Relaxed surfaces of CdZn2Te3 (Cc)

Miller indices refer to the conventional cell with roughly a = 7.7 Å, b = 13.4 Å, c = 7.7 Å, beta = 109.3°. A slab's termination, or an adsorbate's site, needn't be the most stable one. Unless it was free, the lattice is the bulk crystal's, which may come from another functional.

A (010) slab (4 Cd, 12 Te and 8 Zn atoms), relaxed in r2SCAN+rVV10:
24
Lattice="7.5957 0 0 -2.5011 7.1915 0 0 0 25.4473" pbc="T T F"
Te 6.349 0.766 7.01
Te 1.439 4.531 7.078
Cd -0.959 3.386 7.826
Zn 1.603 6.991 7.805
Zn 7.503 0.07 9.251
Te 2.402 1.003 9.326
Zn 2.462 3.677 9.328
Te 4.936 4.626 9.617
Te 6.344 1.033 11.454
Cd 3.715 0.053 11.648
Te 1.21 4.427 11.57
Zn 6.27 3.659 11.7
Zn 2.472 3.659 13.747
Cd 7.513 0.053 13.799
Te 5.008 4.427 13.877
Te 2.546 1.033 13.994
Te 1.138 4.626 15.831
Te 6.2 1.003 16.121
Zn 6.259 3.677 16.119
Zn 3.705 0.07 16.196
Cd 2.839 3.386 17.622
Zn -2.195 6.991 17.643
Te 2.551 0.766 18.437
Te 5.236 4.531 18.37

A (010) slab with CO added as an adsorbate (1 C, 4 Cd, 1 O, 12 Te and 8 Zn atoms), relaxed in r2SCAN+rVV10 with the first 12 atoms held:
26
Lattice="7.5957 0 0 -2.5011 7.1915 0 0 0 25.4473" pbc="T T F"
Te 6.349 0.766 5.76
Te 1.439 4.531 5.828
Cd -0.959 3.386 6.576
Zn 1.603 6.991 6.555
Zn 7.503 0.07 8.001
Te 2.402 1.003 8.076
Zn 2.462 3.677 8.078
Te 4.936 4.626 8.367
Te 6.344 1.033 10.204
Te 1.21 4.427 10.32
Cd 3.715 0.053 10.398
Zn 6.27 3.659 10.45
Cd 7.517 0.043 12.545
Zn 2.46 3.661 12.509
Te 5.001 4.424 12.626
Te 2.538 1.034 12.739
Te 1.134 4.628 14.603
Te 6.197 1 14.848
Zn 3.691 0.081 14.938
Zn 6.248 3.68 14.863
Cd 2.844 3.381 16.385
Zn -2.373 7.104 16.655
Te 5.241 4.535 17.121
Te 2.544 0.761 17.186
C 6.757 0.564 18.476
O 6.368 0.819 19.501

A (010) slab with CO added as an adsorbate (1 C, 4 Cd, 1 O, 12 Te and 8 Zn atoms), relaxed in r2SCAN+rVV10 with the first 12 atoms held:
26
Lattice="7.5957 0 0 -2.5011 7.1915 0 0 0 25.4473" pbc="T T F"
Te 6.349 0.766 5.76
Te 1.439 4.531 5.828
Cd -0.959 3.386 6.576
Zn 1.603 6.991 6.555
Zn 7.503 0.07 8.001
Te 2.402 1.003 8.076
Zn 2.462 3.677 8.078
Te 4.936 4.626 8.367
Te 6.344 1.033 10.204
Te 1.21 4.427 10.32
Cd 3.715 0.053 10.398
Zn 6.27 3.659 10.45
Zn 2.473 3.654 12.496
Cd 7.508 0.053 12.554
Te 5.005 4.426 12.627
Te 2.542 1.032 12.743
Te 1.137 4.62 14.571
Zn 3.701 0.065 14.936
Te 6.199 0.998 14.885
Zn 6.255 3.674 14.862
Zn -2.195 6.983 16.405
Cd 2.72 3.464 16.531
Te 5.231 4.519 17.119
Te 2.555 0.763 17.184
C 1.46 4.375 18.612
O 1.115 4.609 19.655
